Relaxed surfaces of Te2Sb3As (P-3m1)

Miller indices refer to the conventional cell with roughly a = 8.4 Å, c = 17.8 Å. A slab's termination, or an adsorbate's site, needn't be the most stable one. Unless it was free, the lattice is the bulk crystal's, which may come from another functional.

A (0001) slab (6 As, 18 Sb and 12 Te atoms), relaxed in r2SCAN+D4 with the first 12 atoms held:
36
Lattice="8.414 0 0 -4.207 7.2867 0 0 0 29.401" pbc="T T F"
Sb 0 2.426 12.902
Sb 4.207 2.429 12.912
Sb -2.106 6.074 12.902
Sb 2.106 6.074 12.902
Te 2.101 1.213 14.646
Te 6.313 1.213 14.646
Te 0 4.858 14.62
Te 4.207 4.861 14.646
Sb 0 0 17.307
Sb -2.038 3.681 17.311
Sb 2.038 3.681 17.311
Sb 0 7.211 17.311
Te 0 2.43 7.154
Te 4.207 2.429 7.159
Te -2.103 6.072 7.154
Te 2.103 6.072 7.154
Sb 2.102 1.214 8.872
Sb 6.312 1.214 8.872
Sb 0 4.858 8.878
Sb 4.207 4.86 8.872
Te 0 0 10.887
Te 4.207 0.001 10.892
Te 2.105 3.643 10.892
Te 6.309 3.643 10.892
As 0 2.436 18.659
As -2.097 6.069 18.659
As 2.097 6.069 18.659
Sb 4.207 2.429 18.813
Sb 0 4.858 20.798
As 2.108 1.217 20.907
As 6.306 1.217 20.907
As 4.207 4.853 20.907
Sb 0 0 22.267
Sb 4.207 0.099 22.286
Sb 2.189 3.594 22.286
Sb 6.225 3.594 22.286

A (02-23) slab (24 As, 72 Sb and 48 Te atoms), relaxed in r2SCAN+D4 with the first 36 atoms held:
144
Lattice="8.414 0 0 -4.207 41.7451 0 0 0 27.205" pbc="T T F"
Sb 4.207 9.28 13.348
Sb -2.169 30.137 13.313
Sb 2.169 30.137 13.313
Sb 0 9.324 13.41
As 4.207 13.627 13.533
Te 0 18.313 13.501
Te 4.207 18.333 13.485
As -2.099 34.496 13.526
As 2.099 34.496 13.526
Te -2.106 39.183 13.497
Te 2.106 39.183 13.497
Te 2.103 1.908 13.603
Te 6.31 1.908 13.603
Sb 0 4.264 13.58
Sb 4.207 4.257 13.588
Sb 0 13.487 13.613
Sb 2.101 20.434 13.621
Sb 6.313 20.434 13.621
Te 0 22.78 13.603
Te 4.207 22.78 13.603
Sb -2.101 25.127 13.584
Sb 2.101 25.127 13.584
Sb 0 32.074 13.592
Sb 0 41.297 13.625
Sb 4.207 41.304 13.617
Te 2.106 6.378 13.708
Te 6.308 6.378 13.708
As 2.099 11.065 13.679
As 6.315 11.065 13.679
Te 0 27.248 13.704
Te 4.207 27.227 13.72
As 4.207 31.934 13.672
Sb 0 36.237 13.795
Sb 2.169 15.424 13.892
Sb 6.245 15.424 13.892
Sb 4.207 36.281 13.857
Te 0 14.101 7.334
Te 0 18.599 7.327
Te 4.207 18.649 7.319
Sb -2.113 21.065 7.283
Sb 2.113 21.065 7.283
Te 0 23.122 7.419
Te 4.207 23.117 7.413
Te 4.207 14.043 7.463
Sb 2.081 16.118 7.459
Sb 6.333 16.118 7.459
As 0 9.473 7.646
Sb 0 4.98 7.68
Sb 4.207 4.972 7.658
As 2.11 6.693 7.734
As 6.304 6.693 7.734
Sb 4.207 9.322 7.657
Sb 2.021 11.207 7.666
Sb 6.393 11.207 7.666
Sb 0 18.534 10.182
Sb 4.207 18.514 10.167
As 2.073 11.666 10.335
As 6.34 11.666 10.335
Te 2.097 16.325 10.327
Te 6.317 16.325 10.327
Te 2.106 20.81 10.277
Te 6.308 20.81 10.277
Sb 0 23.282 10.348
Sb 4.207 23.312 10.35
Te -2.094 25.333 10.27
Te 2.094 25.333 10.27
Sb 2.16 7.11 10.394
Sb 6.254 7.11 10.394
As 4.207 8.914 10.384
Sb 0 9.087 10.383
Sb 0 13.436 10.43
Sb 4.207 13.411 10.352
Sb 2.1 1.985 10.487
Sb 6.313 1.985 10.487
Te 0 4.219 10.508
Te 4.207 4.216 10.502
Te 0 36.953 10.481
Sb -2.102 38.912 10.627
Sb 2.102 38.912 10.627
Sb 0 28.009 10.727
Sb 4.207 27.973 10.695
As -2.128 29.718 10.695
As 2.128 29.718 10.695
Sb 4.207 32.3 10.728
As 0 32.483 10.742
Te 4.207 36.92 10.69
Te 0 41.534 10.701
Te 4.207 41.555 10.686
Sb -2.037 34.169 10.818
Sb 2.037 34.169 10.818
Sb 4.207 13.225 16.242
As 0 13.047 16.345
Sb 2.034 11.307 16.357
Sb 6.38 11.307 16.357
Sb 0 17.63 16.377
Sb 4.207 17.654 16.409
As 2.12 15.884 16.488
As 6.294 15.884 16.488
Te -2.099 24.934 16.479
Te 2.099 24.934 16.479
Sb 4.207 32.059 16.517
Te 2.101 20.523 16.559
Te 6.313 20.523 16.559
Sb 0 22.642 16.62
Sb 4.207 22.663 16.609
Sb 0 32.074 16.565
As -2.096 33.773 16.597
As 2.096 33.773 16.597
Te 4.207 8.494 16.696
Te 0 3.896 16.83
Te 4.207 3.9 16.835
Te 0 8.483 16.755
Sb 4.207 27.442 16.782
Sb 0 27.475 16.774
Sb 0 36.219 16.847
Sb 2.1 1.53 16.869
Sb 6.314 1.53 16.869
Sb 2.109 6.35 16.914
Sb 6.305 6.35 16.914
Te -2.116 29.385 16.856
Te 2.116 29.385 16.856
As 4.207 36.367 16.9
Sb -2.171 38.16 16.945
Sb 2.171 38.16 16.945
Te 0 41.091 16.93
Te 4.207 41.106 16.941
Sb -2.027 33.826 19.312
Sb 2.027 33.826 19.312
As 0 35.566 19.502
Sb 4.207 35.724 19.538
As -2.11 38.536 19.577
As 2.11 38.536 19.577
Sb 0 8.819 19.695
Sb 4.207 8.83 19.67
Sb 0 40.288 19.708
Sb 4.207 40.294 19.744
Te 2.105 1.698 19.801
Te 6.309 1.698 19.801
Sb 0 3.835 19.826
Sb 4.207 3.823 19.833
Te 2.106 6.142 19.803
Te 6.308 6.142 19.803
Te 2.107 10.748 19.836
Te 6.307 10.748 19.836

A (21-33) slab (30 As, 90 Sb and 60 Te atoms), relaxed in r2SCAN+D4 with the first 56 atoms held:
180
Lattice="19.6721 0 0 -1.7994 22.1884 0 0 0 26.7683" pbc="T T F"
Sb 5.798 0.47 11.091
Sb 10.272 7.937 11.941
Sb 9.4 19.133 11.863
Te 0.694 21.594 12.049
Te 17.873 0.652 12.135
Sb 0.016 5.588 12.149
Sb 15.158 6.814 12.119
As 6.118 9.272 12.071
Te 1.593 10.496 12.052
Te 16.973 11.746 12.135
Sb 14.257 17.904 12.122
As 5.216 20.359 12.077
Te 13.58 1.898 12.222
As 9.058 3.133 12.194
Te 12.681 12.996 12.219
As 8.156 14.22 12.199
Sb -0.884 16.678 12.152
Sb 4.002 15.555 12.329
Sb 4.874 4.359 12.407
Sb 10.276 0.833 13.179
Sb 9.344 11.975 13.229
As 6.114 2.095 13.328
Te 1.569 3.318 13.29
Te 0.692 14.416 13.303
Te 16.973 4.567 13.384
As 8.16 7.04 13.44
Sb 18.79 9.498 13.396
Sb 14.249 10.727 13.366
Sb 5.362 13.197 13.393
Te 16.073 15.661 13.384
Sb 7.112 18.125 13.376
Sb 17.898 20.595 13.402
Sb 13.357 21.824 13.372
Te 12.705 5.816 13.479
Te 11.783 16.907 13.466
Sb 3.131 19.348 13.539
Sb 3.998 8.301 13.589
Sb 9.4 4.775 14.361
Sb 8.472 15.768 14.439
Te 0.694 7.236 14.547
Te -0.206 18.326 14.55
Sb 18.788 2.32 14.649
Sb 14.257 3.546 14.62
As 5.216 6.002 14.574
Te 16.073 8.482 14.633
Sb 17.889 13.418 14.646
Sb 13.359 14.644 14.616
As 4.319 17.103 14.569
Te 15.174 19.577 14.633
Te 11.78 9.729 14.719
As 7.258 10.963 14.692
Te 10.882 20.827 14.716
As 6.357 22.05 14.697
Sb 4.002 1.197 14.827
Sb 3.075 12.189 14.905
Sb 8.476 8.664 15.677
Te -0.752 18.459 7.033
Te 14.815 19.741 7.02
Te 15.505 8.599 7.099
Sb 3.344 1.146 7.345
Sb 2.549 12.305 7.331
Sb 6.521 11.043 7.439
Sb 5.594 22.162 7.365
As 9.946 9.571 7.624
As 9.326 20.622 7.671
Sb 6.829 19.617 7.907
Te 0.755 0.321 8.015
As 7.617 8.686 7.998
Te 3.871 9.932 8.114
Te -0.019 11.377 8.073
Sb 16.337 17.68 8.237
Te 2.939 21.013 8.161
Te 15.345 1.36 8.316
Te 14.402 12.505 8.276
Sb 0.705 16.366 8.294
Sb 16.88 6.499 8.353
Sb 11.724 7.733 8.422
Sb 10.964 18.664 8.439
Sb 10.268 2.412 8.468
Sb 6.555 3.684 8.552
Sb 2.205 5.009 8.698
As 9.124 13.487 8.706
Sb 5.56 14.761 8.739
Sb 14.826 21.276 9.349
Te 19.334 4.082 9.409
Sb 15.595 10.228 9.373
Sb 10.736 11.461 9.357
As 7.829 1.541 9.518
Te 18.146 15.067 9.503
Sb 0.101 20.129 9.48
Sb 11.745 0.198 9.552
Te 14.599 5.234 9.576
Sb 1.114 9.1 9.599
Te 13.671 16.35 9.642
As 6.856 12.573 9.668
Te 2.882 13.921 9.655
Te 3.689 2.706 9.775
As 9.858 6.377 9.807
As 8.987 17.471 9.77
Sb 5.813 7.746 9.879
Sb 4.919 18.737 9.937
Sb 10.145 15.122 10.596
Sb 15.954 2.814 10.709
Sb 11.084 4.091 10.656
Sb 14.953 14.015 10.658
Te 1.548 17.748 10.664
Sb 0.939 1.671 10.818
Sb 7.112 5.329 10.849
Te 17.852 7.91 10.776
Te 13.31 9.045 10.796
Sb 0.018 12.859 10.818
As 6.079 16.421 10.843
Te 17.008 19.014 10.764
Te 12.522 20.108 10.787
Te 2.634 6.664 10.942
Sb 8.757 10.248 11.043
As 7.992 21.376 11.11
Sb 4.699 11.416 11.22
Sb 7.765 19.91 15.532
As 4.488 9.967 15.654
Sb 3.708 21.057 15.73
Te 10.791 13.56 15.837
Sb 7.167 3.795 15.915
As 6.387 14.911 15.922
Sb 12.445 18.551 15.92
Te 0.883 0.074 15.962
Te 16.036 1.226 16.01
Sb 13.315 7.371 15.98
Te 0.003 11.23 15.978
Te 15.2 12.315 15.981
Sb 17.073 17.42 16.046
Te 11.794 2.48 16.107
Sb 3.154 5.028 16.071
Sb 18.113 6.211 16.131
Sb 2.358 16.212 16.204
Sb 7.542 12.592 16.824
Sb 8.479 1.378 16.899
As 4.405 2.764 16.959
As 3.488 13.839 17.004
Te 9.686 17.5 17.003
Te -0.276 3.871 17.138
Te 10.473 6.317 17.123
As 5.651 18.714 17.122
As 6.408 7.628 17.23
Sb 2.522 8.948 17.186
Sb 12.25 11.109 17.176
Te 18.427 15.006 17.187
Sb 13.29 0.119 17.309
Te 14.893 5.152 17.265
Te 13.73 16.173 17.348
Sb 17.422 9.993 17.404
Sb 16.43 21.149 17.406
Sb 1.753 19.858 17.452
Sb 11.199 15.226 18.079
Sb 6.864 16.497 18.055
As 3.371 17.83 18.097
Sb 7.774 5.517 18.178
Sb 3.982 6.719 18.256
Sb 1.495 12.664 18.339
Sb 2.581 1.382 18.35
Sb 16.154 13.731 18.41
Sb 16.732 2.569 18.529
Sb 12.66 3.866 18.469
Te 18.721 7.751 18.479
Te 17.637 18.854 18.461
Te 9.451 10.314 18.595
Te 13.368 8.837 18.718
Te 12.648 19.917 18.743
Te 8.688 21.39 18.661
As 6.715 0.419 18.791
Sb 5.607 11.732 18.857
As 3.125 10.694 19.096
As 2.576 21.756 19.161
Sb 6.018 20.249 19.338
Sb 10.775 7.953 19.422
Sb 6.823 9.182 19.404
Sb 10.08 19.063 19.446
Te 18.272 0.511 19.725
Te 14.125 1.771 19.726
Te 17.496 11.621 19.683

A (01-13) slab (18 As, 54 Sb and 36 Te atoms), relaxed in r2SCAN+D4 with the first 50 atoms held:
108
Lattice="8.414 0 0 -4.207 28.1791 0 0 0 29.0471" pbc="T T F"
Sb -2.169 15.679 11.738
Sb 2.169 15.679 11.738
As 4.207 13.864 11.993
Sb 0 13.758 12.115
Sb 0 23.141 12.123
Sb 4.207 23.137 12.133
Te 4.207 4.236 12.274
Te 0 4.25 12.252
Te -2.101 21.099 12.711
Te 2.101 21.099 12.711
Sb 2.101 2.209 12.839
Sb 6.313 2.209 12.839
As 2.099 11.495 12.977
As 6.315 11.495 12.977
Sb 4.207 9.7 13.255
Sb 0 9.762 13.299
Te 0 0 13.632
Te 4.207 0 13.632
Sb 4.207 18.417 13.965
Sb 0 18.479 14.01
As -2.108 16.685 14.287
As 2.108 16.685 14.287
Sb -2.106 25.97 14.425
Sb 2.106 25.97 14.425
Te 2.106 7.08 14.554
Te 6.308 7.08 14.554
Te 0 23.943 14.991
Te 4.207 23.929 15.013
Sb 0 5.042 15.132
Sb 4.207 5.038 15.141
Sb 4.207 14.421 15.15
As 0 14.315 15.272
Sb 2.038 12.5 15.526
Sb 6.376 12.5 15.526
Te 2.103 2.826 15.931
Te 6.31 2.826 15.931
Sb -2.038 21.332 16.336
Sb 2.038 21.332 16.336
As 0 19.517 16.591
Sb 0 0.614 16.721
Sb 4.207 0.61 16.731
Sb 4.207 19.411 16.713
Te 4.207 9.903 16.85
Te 0 9.889 16.872
Te -2.106 26.752 17.309
Te 2.106 26.752 17.309
Sb 2.106 7.861 17.437
Sb 6.308 7.861 17.437
As -2.108 17.147 17.575
As 2.108 17.147 17.575
Sb 2.048 10.391 7.291
Sb 6.366 10.391 7.291
Sb 4.207 8.498 7.642
As 0 8.712 7.675
Te 4.207 26.572 7.747
Te 0 26.565 7.751
Sb -2.098 24.449 8.393
Sb 2.098 24.449 8.393
As 2.115 5.829 8.64
As 6.299 5.829 8.64
Sb 0 4.184 9.047
Sb 4.207 4.16 9.006
Te 4.207 22.335 9.125
Te 0 22.351 9.101
Sb 0 13.025 9.347
Sb 4.207 13.067 9.412
As 2.103 11.352 9.814
As 6.311 11.352 9.814
Te 2.104 1.413 9.922
Te 6.31 1.413 9.922
Sb -2.105 20.053 10.038
Sb 2.105 20.053 10.038
As 4.207 8.772 10.426
Sb 0 8.884 10.434
Sb 0 27.565 10.422
Sb 4.207 27.565 10.409
Te 4.207 18.117 10.567
Te 0 18.13 10.74
Sb 2.186 7.055 10.981
Sb 6.228 7.055 10.981
Te -2.106 25.279 11.233
Te 2.106 25.279 11.233
Sb 0 15.36 17.816
Sb 4.207 15.407 17.875
Sb 4.207 24.128 18.195
Te 0 5.654 18.312
Te 4.207 5.652 18.314
Sb 0 24.172 18.256
As -2.089 22.477 18.711
As 2.089 22.477 18.711
Te 2.096 12.945 19.132
Te 6.318 12.945 19.132
Sb 2.103 3.354 19.162
Sb 6.311 3.354 19.162
Sb 0 19.849 19.378
Sb 4.207 11.009 19.535
As 4.207 19.716 19.486
Te 0 1.338 19.641
Te 4.207 1.334 19.641
Sb 0 11.006 19.555
Sb -2.178 18.06 20.058
Sb 2.178 18.06 20.058
Te 2.106 8.627 20.442
Te 6.308 8.627 20.442
Sb 0 6.511 21.094
Sb 4.207 6.511 21.098
Te 2.104 4.393 21.806
Te 6.31 4.393 21.806

A (01-11) slab (12 As, 36 Sb and 24 Te atoms), relaxed in r2SCAN+D4 with the first 26 atoms held:
72
Lattice="8.414 0 0 -4.207 19.217 0 0 0 27.7651" pbc="T T F"
Sb -2.038 10.069 11.414
Sb 2.038 10.069 11.414
Sb 4.207 11.936 12.002
As 0 11.785 12.059
As -2.108 14.337 12.328
As 2.108 14.337 12.328
Sb 0 16.045 12.943
Sb 4.207 16.012 12.875
Te -2.101 18.967 13.057
Te 2.101 18.967 13.057
Sb 0 1.816 13.524
Sb 4.207 1.824 13.518
Te 2.103 4.144 13.883
Te 6.31 4.144 13.883
Sb 0 6.465 14.247
Sb 4.207 6.473 14.241
Te 2.101 8.539 14.708
Te 6.313 8.539 14.708
Sb 0 11.461 14.822
Sb 4.207 11.494 14.89
As -2.108 13.169 15.437
As 2.108 13.169 15.437
As 0 15.721 15.707
Sb 4.207 15.57 15.763
Sb -2.038 17.437 16.351
Sb 2.038 17.437 16.351
Te 6.307 0.934 7.136
Sb -0.072 3.053 7.478
Sb 4.254 3.064 7.474
Te 6.3 5.003 7.689
Te 2.111 5.397 7.84
Sb -0.012 8.426 8.389
Sb 4.208 8.445 8.434
As 2.08 10.127 8.748
As -2.089 10.174 8.774
Sb 0.002 12.692 9.344
As 4.207 12.856 9.344
Sb -2.17 14.549 9.627
Sb 2.172 14.546 9.625
Te 4.196 17.336 9.609
Te 0.025 17.304 9.685
Sb 6.315 0.135 9.981
Sb -2.095 19.144 10.126
Te 0.028 2.614 10.482
Te 4.176 2.617 10.478
Sb 2.101 5.156 10.632
Sb 6.306 4.698 10.88
Te -0.055 7.148 11.033
Te 4.256 7.163 11.056
Te 0.049 1.126 16.709
Te 4.152 1.141 16.732
Sb 2.099 3.591 16.885
Sb 6.308 3.133 17.133
Te -0.031 5.672 17.287
Te 4.234 5.675 17.283
Sb 6.319 8.362 17.64
Sb 2.108 8.154 17.784
Te 0.025 10.201 18.08
Sb -2.17 12.957 18.139
Sb 2.172 12.96 18.14
Te 4.196 10.17 18.156
As 4.207 14.65 18.421
Sb 0.002 14.814 18.421
As -2.089 17.332 18.991
As 2.08 17.379 19.017
Sb 4.208 19.061 19.331
Sb -0.012 19.079 19.376
Te 6.318 2.892 19.925
Te 2.093 3.286 20.076
Sb 0.047 5.225 20.291
Sb 4.135 5.236 20.287
Te 2.1 7.355 20.629

A (01-11) slab (18 As, 54 Sb and 36 Te atoms), relaxed in r2SCAN+D4 with the first 26 atoms held:
108
Lattice="8.414 0 0 -4.207 19.217 0 0 0 34.5077" pbc="T T F"
Sb 0 11.461 14.822
Sb 4.207 11.494 14.89
As -2.108 13.169 15.437
As 2.108 13.169 15.437
As 0 15.721 15.707
Sb 4.207 15.57 15.763
Te 0 1.133 16.432
Te 4.207 1.156 16.419
Sb -2.038 17.437 16.351
Sb 2.038 17.437 16.351
Sb 2.101 3.207 16.893
Sb 6.313 3.207 16.893
Te 0 5.526 17.254
Te 4.207 5.526 17.254
Sb 2.101 7.845 17.614
Sb 6.313 7.845 17.614
Te 0 9.918 18.075
Te 4.207 9.896 18.088
Sb -2.169 12.832 18.156
Sb 2.169 12.832 18.156
Sb 0 14.699 18.745
As 4.207 14.548 18.801
As -2.099 17.1 19.071
As 2.099 17.1 19.071
Sb 0 18.775 19.617
Sb 4.207 18.808 19.686
Te 6.241 0.869 6.975
Sb -0.282 2.929 7.34
Sb 4.039 3.318 7.328
Te 6.242 5.046 7.553
Te 2.103 5.423 7.794
Sb 4.199 8.344 8.442
Sb -0.028 8.382 8.404
As 2.09 10.024 8.876
As -2.116 10.051 8.915
Sb -0.015 12.711 9.341
As 4.198 12.916 9.426
Te -0.018 17.295 9.421
Te 4.18 17.303 9.428
Sb 6.279 0.07 9.769
Sb 2.137 14.58 9.846
Sb -2.16 14.575 9.864
Sb -2.127 19.109 9.984
Te -0.033 2.593 10.304
Te 4.15 2.623 10.3
Sb 2.08 4.971 10.633
Sb 6.263 4.735 10.753
Te -0.053 7.058 11.024
Te 4.222 7.07 11.078
Sb 2.031 9.883 11.545
Sb -2.046 9.903 11.575
As 0.005 11.675 11.88
Sb 4.19 11.811 11.911
As 2.101 14.392 12.534
As -2.111 14.386 12.56
Sb 4.199 16.095 12.918
Te -2.107 18.925 12.897
Sb -0.001 16.101 12.985
Te 2.079 18.937 13.007
Sb 4.217 1.796 13.343
Sb -0.055 1.734 13.385
Te 6.308 4.081 13.768
Te 2.095 4.083 13.853
Sb 0.022 6.393 14.237
Sb 4.174 6.368 14.249
Te 2.101 8.436 14.669
Te 6.311 8.428 14.697
Te 2.101 2.616 19.838
Te 6.311 2.624 19.811
Sb 0.022 4.659 20.271
Sb 4.174 4.684 20.259
Te 2.095 6.969 20.654
Te 6.308 6.971 20.74
Sb -0.055 9.318 21.122
Sb 4.217 9.256 21.165
Te -2.128 11.332 21.5
Sb 4.206 14.168 21.522
Te 2.1 11.344 21.61
Sb -0.008 14.173 21.589
As 2.096 15.883 21.948
As -2.106 15.877 21.974
Sb -0.017 18.458 22.596
As 4.212 18.594 22.627
Sb 6.368 1.148 22.933
Sb 2.031 1.169 22.962
Te 4.222 3.982 23.43
Te -0.053 3.994 23.483
Sb 6.263 6.317 23.755
Sb 2.08 6.081 23.874
Te 4.15 8.429 24.207
Te -0.033 8.459 24.204
Sb 2.08 11.16 24.524
Sb 2.047 15.694 24.643
Sb -2.135 10.982 24.739
Sb -2.07 15.689 24.662
Te -0.027 12.966 25.079
Te 4.189 12.974 25.087
As -0.009 17.353 25.082
Sb 4.192 17.558 25.166
As 2.09 1.028 25.632
As 6.298 1.001 25.592
Sb -0.028 2.67 26.103
Sb 4.199 2.708 26.066
Te 2.103 5.629 26.714
Te 6.242 6.006 26.955
Sb 4.039 7.734 27.18
Sb -0.282 8.123 27.167
Te -2.173 10.183 27.532

A (02-21) slab (18 As, 54 Sb and 36 Te atoms), relaxed in r2SCAN+D4 with the first 44 atoms held:
108
Lattice="8.414 0 0 -4.207 36.3026 0 0 0 24.6812" pbc="T T F"
Te 2.106 4.896 10.399
Te 6.308 4.896 10.399
Te 0 23.021 10.403
Te 4.207 23.046 10.395
Te 2.106 15.45 10.713
Te 6.308 15.45 10.713
Te 0 33.602 10.717
Te 4.207 33.627 10.709
Sb -2.038 25.894 11.015
Sb 2.038 25.894 11.015
Sb 4.207 7.746 11.053
Sb 0 7.766 11.127
Sb 0 17.393 11.556
Sb 4.207 17.402 11.551
Sb -2.101 35.554 11.556
Sb 2.101 35.554 11.556
Sb 4.207 27.619 11.94
As 2.099 9.31 11.975
As 6.315 9.31 11.975
As 0 27.46 11.967
Te 0 1.463 12.341
Te 4.207 1.463 12.341
Te -2.103 19.614 12.341
Te 2.103 19.614 12.341
Sb 0 11.608 12.741
As 4.207 11.768 12.714
As -2.108 29.917 12.706
As 2.108 29.917 12.706
Sb 2.106 3.674 13.126
Sb 6.308 3.674 13.126
Sb 0 21.826 13.13
Sb 4.207 21.835 13.125
Sb 0 31.482 13.628
Sb 4.207 31.462 13.555
Sb 2.169 13.334 13.666
Sb 6.245 13.334 13.666
Te 0 5.601 13.972
Te 4.207 5.626 13.964
Te -2.101 23.778 13.968
Te 2.101 23.778 13.968
Te 0 16.182 14.287
Te 4.207 16.207 14.278
Te -2.101 34.332 14.282
Te 2.101 34.332 14.282
Te 4.207 14.522 7.038
Te 0 14.566 6.995
Te -2.109 32.7 7.022
Te 2.109 32.7 7.022
Sb 2.108 16.246 7.914
Sb 6.305 16.246 7.914
Sb 0 34.392 7.907
Sb 4.207 34.431 7.908
Sb 2.204 6.469 7.958
Sb 6.21 6.469 7.958
Sb 0 24.626 7.956
Sb 4.207 24.652 7.982
Sb 0 8.357 8.342
As 4.207 8.225 8.447
As -2.082 26.349 8.415
As 2.082 26.349 8.415
Te 4.207 18.793 8.948
Te 2.108 0.645 8.956
Te 6.306 0.645 8.956
Te 0 18.783 8.959
Sb 0 2.744 9.529
Sb -2.104 20.927 9.539
Sb 2.104 20.927 9.539
Sb 0 28.877 9.456
As 4.207 29.018 9.472
Sb 4.207 2.826 9.566
As 2.118 10.659 9.611
As 6.296 10.659 9.611
Sb 0 12.304 9.877
Sb 4.207 12.316 9.956
Sb -2.18 30.653 9.985
Sb 2.18 30.653 9.985
Sb 2.027 8.575 14.696
Sb 6.387 8.575 14.696
Sb 0 26.912 14.726
Sb 4.207 26.924 14.804
Sb 4.207 0.099 15.115
Sb -2.103 18.301 15.143
Sb 2.103 18.301 15.143
As -2.089 28.569 15.07
As 2.089 28.569 15.07
Sb 0 0.181 15.152
As 0 10.209 15.209
Sb 4.207 10.35 15.225
Te 2.108 2.28 15.725
Te 6.306 2.28 15.725
Te 0 20.435 15.733
Te 4.207 20.445 15.722
As 0 31.003 16.235
As 2.125 12.878 16.267
As 6.289 12.878 16.267
Sb 4.207 30.871 16.339
Sb 0 14.575 16.699
Sb 4.207 14.602 16.725
Sb -2.003 32.759 16.723
Sb 2.003 32.759 16.723
Sb 0 4.797 16.773
Sb 4.207 4.836 16.774
Sb -2.098 22.982 16.767
Sb 2.098 22.982 16.767
Te 0 24.706 17.643
Te 2.098 6.528 17.659
Te 6.316 6.528 17.659
Te 4.207 24.662 17.686

A (02-23) slab (24 As, 72 Sb and 48 Te atoms), relaxed in r2SCAN+D4 with the first 72 atoms held:
144
Lattice="8.414 0 0 -4.207 41.7451 0 0 0 24.1707" pbc="T T F"
Sb -2.169 30.137 10.244
Sb 2.169 30.137 10.244
Sb 0 9.324 10.341
Sb 4.207 9.28 10.279
Te 0 18.313 10.432
Te 4.207 18.333 10.416
Te -2.106 39.183 10.428
Te 2.106 39.183 10.428
Te 2.103 1.908 10.533
Te 6.31 1.908 10.533
Sb 0 4.264 10.511
Sb 4.207 4.257 10.519
Sb 0 13.487 10.544
As 4.207 13.627 10.464
Te 0 22.78 10.533
Te 4.207 22.78 10.533
Sb -2.101 25.127 10.515
Sb 2.101 25.127 10.515
Sb 0 32.074 10.523
As -2.099 34.496 10.457
As 2.099 34.496 10.457
Sb 4.207 41.304 10.548
Te 2.106 6.378 10.639
Te 6.308 6.378 10.639
As 2.099 11.065 10.61
As 6.315 11.065 10.61
Sb 2.101 20.434 10.552
Sb 6.313 20.434 10.552
Te 0 27.248 10.635
As 4.207 31.934 10.603
Sb 0 41.297 10.556
Te 4.207 27.227 10.651
Sb 0 36.237 10.726
Sb 2.169 15.424 10.823
Sb 6.245 15.424 10.823
Sb 4.207 36.281 10.788
Sb 2.038 11.172 13.348
Sb 6.376 11.172 13.348
Sb 0 32.104 13.445
Sb 4.207 32.06 13.383
Te 2.101 20.218 13.532
Te 6.313 20.218 13.532
Te 0 41.093 13.536
Te 4.207 41.114 13.52
Te 0 3.816 13.637
Te 4.207 3.816 13.637
Sb 2.106 6.162 13.619
Sb 6.308 6.162 13.619
Sb 4.207 13.109 13.627
As 2.108 15.531 13.561
As 6.306 15.531 13.561
Te -2.103 24.688 13.637
Te 2.103 24.688 13.637
Sb 0 27.044 13.615
Sb 4.207 27.037 13.622
Sb 0 36.267 13.648
As 4.207 36.407 13.568
Sb 2.106 1.469 13.656
Sb 6.308 1.469 13.656
Te 4.207 8.283 13.739
As 0 12.969 13.707
Sb 0 22.339 13.652
Sb 4.207 22.333 13.66
Te -2.106 29.158 13.743
Te 2.106 29.158 13.743
As -2.099 33.846 13.714
As 2.099 33.846 13.714
Te 0 8.263 13.755
Sb 4.207 17.273 13.83
Sb 0 17.316 13.892
Sb -2.169 38.205 13.927
Sb 2.169 38.205 13.927
Te 0 37.039 7.427
Sb 2.099 2.053 7.496
Sb 6.315 2.053 7.496
Sb 0 9.009 7.512
Te 2.107 16.107 7.507
Te 6.307 16.107 7.507
Sb 0 18.098 7.547
Sb 4.207 18.107 7.529
Sb 0 22.92 7.49
Sb 4.207 22.923 7.497
Te 4.207 37.008 7.548
Sb -2.109 39.026 7.545
Sb 2.109 39.026 7.545
Te 4.207 41.539 7.54
Te 0 4.21 7.573
Te 4.207 4.183 7.574
Te 2.102 20.666 7.555
Te 6.311 20.666 7.555
Te -2.098 25.083 7.573
Te 2.098 25.083 7.573
Sb 4.207 27.959 7.607
As -2.124 29.735 7.637
As 2.124 29.735 7.637
Te 0 41.538 7.566
Sb 2.188 7.09 7.651
Sb 6.226 7.09 7.651
As 4.207 8.892 7.661
Sb 0 13.178 7.688
Sb 0 27.993 7.664
Sb 4.207 13.228 7.773
Sb 4.207 32.38 7.817
As 0 32.541 7.777
Sb -2.034 34.264 7.77
Sb 2.034 34.264 7.77
As 2.125 11.535 7.992
As 6.289 11.535 7.992
As 2.082 15.061 16.179
As 6.332 15.061 16.179
Sb 0 13.368 16.398
Sb -2.034 34.077 16.4
Sb 2.034 34.077 16.4
As 0 35.8 16.393
Sb 4.207 35.961 16.354
Sb 4.207 13.419 16.482
As 0 17.704 16.51
Sb 2.019 19.506 16.519
Sb 6.395 19.506 16.519
As -2.124 38.606 16.534
As 2.124 38.606 16.534
Sb 0 40.348 16.507
Te 2.108 1.514 16.597
Te 6.305 1.514 16.597
Te 2.105 5.93 16.616
Te 6.309 5.93 16.616
Sb 0 8.489 16.642
Sb 4.207 8.498 16.624
Te 0 22.413 16.596
Te 4.207 22.386 16.598
Te 0 26.803 16.605
Te 4.207 26.802 16.631
Sb -2.109 29.315 16.625
Sb 2.109 29.315 16.625
Te 4.207 31.333 16.623
Sb 4.207 40.382 16.563
Sb 0 3.673 16.673
Sb 4.207 3.676 16.68
Te 2.1 10.489 16.664
Te 6.314 10.489 16.664
Sb 4.207 17.587 16.659
Sb -2.108 24.543 16.674
Sb 2.108 24.543 16.674
Te 0 31.302 16.743
